Relaxed crystal structures

KMn3O6 (C2/m), relaxed in r2SCAN+U:
{"group": "C2/m", "cell": {"a": 5.135, "b": 8.553, "c": 6.74, "beta": 106.84}, "sites": [["K", "2c", 0, 0, 0.5], ["Mn", "2b", 0, 0.5, 0], ["Mn", "4g", 0, 0.1652, 0], ["O", "4i", 0.1915, 0, 0.1619], ["O", "8j", 0.2295, 0.3319, 0.1477]]}
